Relaxed structures from a DFT study of CCHC(C)O adsorbed on Ru(10-11)

They can include metastable forms and reference structures, such as a clean host or a free molecule. Learned potentials proposed many of the starting structures, and made any amorphous part.

A slab (C4HORu56), relaxed in rev-vdW-DF2 with the first 28 atoms held:
62
Lattice="9.7555 0 0 -4.8777 9.4871 0 0 0 22.5" pbc="T T F"
Ru 3.493 0 6
Ru 8.371 1.355 6
Ru 3.493 2.711 6
Ru -1.385 4.066 6
Ru 3.493 5.421 6
Ru -1.385 6.777 6
Ru 3.493 8.132 6
Ru 0.866 0 6.343
Ru 5.743 1.355 6.343
Ru 0.866 2.711 6.343
Ru 5.744 4.066 6.343
Ru 0.866 5.421 6.343
Ru 5.744 6.777 6.343
Ru 0.866 8.132 6.343
Ru 7.241 0 8.058
Ru 2.363 1.355 8.058
Ru 7.241 2.711 8.058
Ru 2.363 4.066 8.058
Ru -2.515 5.421 8.058
Ru 2.363 6.777 8.058
Ru -2.515 8.132 8.058
Ru 4.614 0 8.401
Ru -0.264 1.355 8.401
Ru 4.614 2.711 8.401
Ru -0.264 4.066 8.401
Ru 4.614 5.421 8.401
Ru -0.264 6.777 8.401
Ru 4.614 8.132 8.401
Ru 6.097 1.36 10.121
Ru 1.229 2.721 10.146
Ru 6.081 4.069 10.142
Ru 1.222 5.432 10.14
Ru 6.101 6.779 10.139
Ru 1.205 8.141 10.139
Ru 1.231 0.001 10.151
Ru 8.355 0.006 10.462
Ru 3.461 1.363 10.47
Ru 8.346 2.717 10.461
Ru 3.467 4.082 10.486
Ru -1.411 5.414 10.497
Ru 3.468 6.798 10.498
Ru -1.416 8.13 10.483
Ru 4.99 0.008 12.123
Ru 4.988 2.707 12.129
Ru 5.008 5.413 12.147
Ru 0.122 6.795 12.142
Ru 0.14 1.377 12.244
Ru 0.119 4.086 12.182
Ru 5.003 8.15 12.205
Ru 2.393 0.001 12.441
Ru 2.386 2.73 12.438
Ru 2.321 5.425 12.426
Ru -2.563 6.788 12.424
Ru 7.228 1.349 12.457
Ru 7.232 4.08 12.492
Ru 2.349 8.104 12.482
C -1.152 2.719 13.338
C 3.703 9.447 13.318
C -0.436 2.03 14.364
C 8.996 0.581 14.641
H 0.208 2.539 15.091
O 9.188 0.007 15.696

A slab (C4HORu56), relaxed in rev-vdW-DF2 with the first 28 atoms held:
62
Lattice="9.7555 0 0 -4.8777 9.4871 0 0 0 22.5" pbc="T T F"
Ru 3.493 0 6
Ru 8.371 1.355 6
Ru 3.493 2.711 6
Ru -1.385 4.066 6
Ru 3.493 5.421 6
Ru -1.385 6.777 6
Ru 3.493 8.132 6
Ru 0.866 0 6.343
Ru 5.743 1.355 6.343
Ru 0.866 2.711 6.343
Ru 5.744 4.066 6.343
Ru 0.866 5.421 6.343
Ru 5.744 6.777 6.343
Ru 0.866 8.132 6.343
Ru 7.241 0 8.058
Ru 2.363 1.355 8.058
Ru 7.241 2.711 8.058
Ru 2.363 4.066 8.058
Ru -2.515 5.421 8.058
Ru 2.363 6.777 8.058
Ru -2.515 8.132 8.058
Ru 4.614 0 8.401
Ru -0.264 1.355 8.401
Ru 4.614 2.711 8.401
Ru -0.264 4.066 8.401
Ru 4.614 5.421 8.401
Ru -0.264 6.777 8.401
Ru 4.614 8.132 8.401
Ru 6.088 1.355 10.132
Ru 1.245 2.733 10.123
Ru 6.079 4.061 10.141
Ru 1.217 5.431 10.139
Ru 6.11 6.77 10.123
Ru 1.193 8.141 10.148
Ru -3.64 9.479 10.154
Ru 8.334 0.001 10.448
Ru 8.335 2.721 10.446
Ru 3.45 1.342 10.494
Ru 3.472 4.074 10.483
Ru -1.418 5.416 10.5
Ru 3.466 6.788 10.487
Ru -1.425 8.134 10.506
Ru 0.139 1.429 12.13
Ru 5.001 2.693 12.134
Ru 5 5.397 12.138
Ru 0.135 6.807 12.149
Ru 4.976 0.007 12.153
Ru 0.108 4.101 12.163
Ru 4.979 8.069 12.16
Ru 2.399 2.778 12.43
Ru 2.326 5.428 12.42
Ru -2.564 6.749 12.421
Ru 7.259 1.32 12.501
Ru 7.247 4.067 12.516
Ru 2.359 8.128 12.507
Ru 2.323 0.006 12.573
C 3.84 9.438 13.304
C -1.193 2.688 13.396
C -0.017 0.631 14.128
C -0.2 2.085 14.25
O 1.158 0.058 14.39
H 0.505 2.658 14.863

A slab (C4HORu56), relaxed in rev-vdW-DF2 with the first 28 atoms held:
62
Lattice="9.7555 0 0 -4.8777 9.4871 0 0 0 22.5" pbc="T T F"
Ru 3.493 0 6
Ru 8.371 1.355 6
Ru 3.493 2.711 6
Ru -1.385 4.066 6
Ru 3.493 5.421 6
Ru -1.385 6.777 6
Ru 3.493 8.132 6
Ru 0.866 0 6.343
Ru 5.743 1.355 6.343
Ru 0.866 2.711 6.343
Ru 5.744 4.066 6.343
Ru 0.866 5.421 6.343
Ru 5.744 6.777 6.343
Ru 0.866 8.132 6.343
Ru 7.241 0 8.058
Ru 2.363 1.355 8.058
Ru 7.241 2.711 8.058
Ru 2.363 4.066 8.058
Ru -2.515 5.421 8.058
Ru 2.363 6.777 8.058
Ru -2.515 8.132 8.058
Ru 4.614 0 8.401
Ru -0.264 1.355 8.401
Ru 4.614 2.711 8.401
Ru -0.264 4.066 8.401
Ru 4.614 5.421 8.401
Ru -0.264 6.777 8.401
Ru 4.614 8.132 8.401
Ru 6.095 1.365 10.14
Ru 1.232 2.705 10.122
Ru 6.071 4.075 10.148
Ru 6.088 6.776 10.132
Ru 1.245 8.154 10.123
Ru -3.677 9.482 10.14
Ru 1.237 5.413 10.155
Ru -1.422 5.423 10.448
Ru -1.42 8.143 10.446
Ru 8.35 0.009 10.483
Ru 3.459 1.35 10.5
Ru 8.343 2.722 10.487
Ru 3.453 4.069 10.506
Ru 3.45 6.763 10.494
Ru 0.122 1.332 12.138
Ru 5.012 2.741 12.149
Ru 0.14 6.851 12.13
Ru 5.001 8.115 12.134
Ru 4.986 0.036 12.163
Ru 0.1 4.005 12.16
Ru 4.977 5.429 12.153
Ru 7.204 1.363 12.421
Ru 2.313 2.684 12.421
Ru 2.399 8.2 12.43
Ru 2.369 0.003 12.515
Ru 7.236 4.063 12.507
Ru -2.496 6.743 12.501
Ru 2.322 5.427 12.574
C -1.037 5.373 13.305
C -1.193 8.112 13.394
C -0.016 6.056 14.129
C -0.2 7.51 14.249
O 1.159 5.484 14.392
H 0.505 8.085 14.862

A slab (C4HORu56), relaxed in rev-vdW-DF2 with the first 28 atoms held:
62
Lattice="9.7555 0 0 -4.8777 9.4871 0 0 0 22.5" pbc="T T F"
Ru 3.493 0 6
Ru 8.371 1.355 6
Ru 3.493 2.711 6
Ru -1.385 4.066 6
Ru 3.493 5.421 6
Ru -1.385 6.777 6
Ru 3.493 8.132 6
Ru 0.866 0 6.343
Ru 5.743 1.355 6.343
Ru 0.866 2.711 6.343
Ru 5.744 4.066 6.343
Ru 0.866 5.421 6.343
Ru 5.744 6.777 6.343
Ru 0.866 8.132 6.343
Ru 7.241 0 8.058
Ru 2.363 1.355 8.058
Ru 7.241 2.711 8.058
Ru 2.363 4.066 8.058
Ru -2.515 5.421 8.058
Ru 2.363 6.777 8.058
Ru -2.515 8.132 8.058
Ru 4.614 0 8.401
Ru -0.264 1.355 8.401
Ru 4.614 2.711 8.401
Ru -0.264 4.066 8.401
Ru 4.614 5.421 8.401
Ru -0.264 6.777 8.401
Ru 4.614 8.132 8.401
Ru 1.227 0.001 10.133
Ru 6.096 1.366 10.15
Ru 1.245 2.709 10.134
Ru 6.094 4.066 10.116
Ru 1.236 5.429 10.142
Ru 6.093 6.774 10.147
Ru 1.223 8.143 10.139
Ru 8.35 0.023 10.503
Ru 3.474 1.343 10.479
Ru 8.35 2.716 10.468
Ru 3.483 4.077 10.47
Ru -1.41 5.424 10.466
Ru 3.474 6.801 10.478
Ru -1.407 8.117 10.506
Ru 5.002 0.018 12.148
Ru 4.992 2.717 12.127
Ru 4.986 5.423 12.134
Ru 4.998 8.131 12.146
Ru 0.134 1.385 12.213
Ru 0.134 4.075 12.21
Ru 0.127 6.752 12.222
Ru 2.315 0.021 12.422
Ru 2.38 2.726 12.427
Ru 2.375 5.424 12.431
Ru 2.319 8.126 12.426
Ru 7.24 1.321 12.483
Ru 7.248 4.083 12.494
Ru -2.522 6.822 12.466
C -1.108 2.679 13.321
C -1.123 5.449 13.363
C -1.618 4.745 14.5
C -1.262 3.294 14.704
H -2.165 5.234 15.314
O -1.29 2.701 15.766

A slab (C4HORu56), relaxed in rev-vdW-DF2 with the first 28 atoms held:
62
Lattice="9.7555 0 0 -4.8777 9.4871 0 0 0 22.5" pbc="T T F"
Ru 3.493 0 6
Ru 8.371 1.355 6
Ru 3.493 2.711 6
Ru -1.385 4.066 6
Ru 3.493 5.421 6
Ru -1.385 6.777 6
Ru 3.493 8.132 6
Ru 0.866 0 6.343
Ru 5.743 1.355 6.343
Ru 0.866 2.711 6.343
Ru 5.744 4.066 6.343
Ru 0.866 5.421 6.343
Ru 5.744 6.777 6.343
Ru 0.866 8.132 6.343
Ru 7.241 0 8.058
Ru 2.363 1.355 8.058
Ru 7.241 2.711 8.058
Ru 2.363 4.066 8.058
Ru -2.515 5.421 8.058
Ru 2.363 6.777 8.058
Ru -2.515 8.132 8.058
Ru 4.614 0 8.401
Ru -0.264 1.355 8.401
Ru 4.614 2.711 8.401
Ru -0.264 4.066 8.401
Ru 4.614 5.421 8.401
Ru -0.264 6.777 8.401
Ru 4.614 8.132 8.401
Ru 6.118 1.357 10.123
Ru 6.12 4.056 10.148
Ru 1.221 5.42 10.149
Ru 6.131 6.814 10.14
Ru 1.222 0.006 10.157
Ru 1.208 2.725 10.154
Ru 1.21 8.133 10.155
Ru 3.47 4.057 10.444
Ru 8.344 0.003 10.492
Ru 3.463 1.364 10.493
Ru 8.354 2.701 10.473
Ru -1.411 5.435 10.491
Ru 3.468 6.784 10.468
Ru -1.389 8.167 10.457
Ru 0.138 1.382 12.149
Ru 0.111 4.07 12.148
Ru 5.002 5.431 12.099
Ru 0.123 6.772 12.144
Ru 4.988 8.168 12.14
Ru 0.122 9.474 12.139
Ru 4.99 2.7 12.171
Ru 7.202 1.335 12.421
Ru 2.34 8.121 12.42
Ru -2.544 9.483 12.431
Ru 2.368 2.714 12.485
Ru 2.371 5.427 12.482
Ru -2.541 6.794 12.527
Ru 7.239 4.018 12.555
C 3.87 4.075 13.307
C 6.236 5.494 13.687
C 4.611 3.873 14.628
C 6.023 4.446 14.59
H 6.653 4.241 15.463
O 4.152 3.294 15.597
